Relaxed surfaces of IrRh2S4 (C2/m)

Miller indices refer to the conventional cell with roughly a = 10.4 Å, b = 10.8 Å, c = 6.2 Å, beta = 108.5°. A slab's termination, or an adsorbate's site, needn't be the most stable one. Unless it was free, the lattice is the bulk crystal's, which may come from another functional.

A (100) slab (9 Ir, 18 Rh and 36 S atoms), relaxed in r2SCAN+rVV10:
63
Lattice="6.2492 0 0 0 10.8046 0 0 0 27.1697" pbc="T T F"
S 5.714 2.212 7.131
S 5.714 8.592 7.131
Rh 1.609 1.633 7.445
S 2.613 3.688 7.363
S 5.741 5.402 7.389
S 2.613 7.117 7.363
Rh 1.609 9.172 7.445
Rh 5.454 0 7.661
S 3.122 0 7.789
Ir 4.662 3.643 8.63
Ir 4.662 7.162 8.63
Ir 1.535 5.402 8.69
S 6.204 0 9.685
S 3.611 5.402 9.787
S 0.419 3.713 9.877
S 0.419 7.091 9.877
Rh 3.94 0 10.104
Rh 1.464 1.605 10.066
S 3.624 2.274 10.102
S 3.624 8.531 10.102
Rh 1.464 9.2 10.066
S 4.204 3.153 12.101
Rh 3.908 5.402 12.098
S 4.204 7.652 12.101
Rh 0.103 3.841 12.226
Rh 0.103 6.964 12.226
S 4.182 0 12.42
S 1.108 1.732 12.365
S 1.108 9.073 12.365
S 1.673 5.402 12.734
Ir 0 0 13.585
Ir 3.125 1.754 13.585
Ir 3.125 9.051 13.585
S 4.577 5.402 14.436
S 2.067 0 14.749
S 5.141 1.732 14.805
S 5.141 9.073 14.805
Rh 6.146 3.841 14.944
Rh 6.146 6.964 14.944
S 2.045 3.153 15.068
Rh 2.341 5.402 15.072
S 2.045 7.652 15.068
Rh 2.31 0 17.065
Rh 4.785 1.605 17.103
S 2.625 2.274 17.067
S 2.625 8.531 17.067
Rh 4.785 9.2 17.103
S 5.831 3.713 17.293
S 5.831 7.091 17.293
S 2.639 5.402 17.383
S 0.045 0 17.485
Ir 1.587 3.643 18.54
Ir 4.715 5.402 18.48
Ir 1.587 7.162 18.54
S 3.127 0 19.381
Rh 0.796 0 19.508
Rh 4.64 1.633 19.725
Rh 4.64 9.172 19.725
S 3.636 3.688 19.807
S 0.508 5.402 19.781
S 3.636 7.117 19.807
S 0.536 2.212 20.039
S 0.536 8.592 20.039

A (001) slab (6 Ir, 12 Rh and 24 S atoms), relaxed in r2SCAN+rVV10 with the first 18 atoms held:
42
Lattice="7.4892 0 0 -0.3047 7.483 0 0 0 25.2794" pbc="T T F"
S 0.333 0.347 10.831
S 5.761 2.743 10.898
S 2.507 5.868 10.898
Rh 4.076 4.245 11.174
Ir 5.569 0.524 11.494
Ir 0.297 5.586 11.494
Rh 1.79 1.864 11.814
S 3.359 0.241 12.091
S 0.104 3.366 12.091
S 5.533 5.762 12.157
S 3.18 3.312 13.122
S 5.992 0.901 13.79
S 0.656 6.024 13.79
Rh 2.494 0.321 14.175
Rh 0.22 2.505 14.175
Ir 5.866 6.11 14.47
Rh 4.327 2.231 14.766
Rh 2.053 4.415 14.766
S 3.945 4.108 7.441
S 2.297 0.002 7.945
S -0.092 2.295 7.945
Rh 3.709 1.841 8.315
Rh 1.689 3.781 8.315
Ir 0.108 0.112 8.612
Rh 5.664 3.604 8.82
Rh 3.371 5.806 8.82
S 5.215 0.126 9.119
S -0.086 5.215 9.119
S 2.682 2.793 9.974
S 6.056 3.819 15.12
S 3.569 6.207 15.12
S 1.43 1.489 15.779
S 6.195 6.452 16.805
S 4.461 1.378 16.897
S 1.195 4.513 16.897
Rh 2.74 2.854 17.123
Ir 6.449 4.2 17.34
Ir 3.934 6.615 17.34
Rh 0.493 0.514 17.513
S 6.342 2.009 17.974
S 4.23 4.406 18.007
S 1.749 6.418 17.974
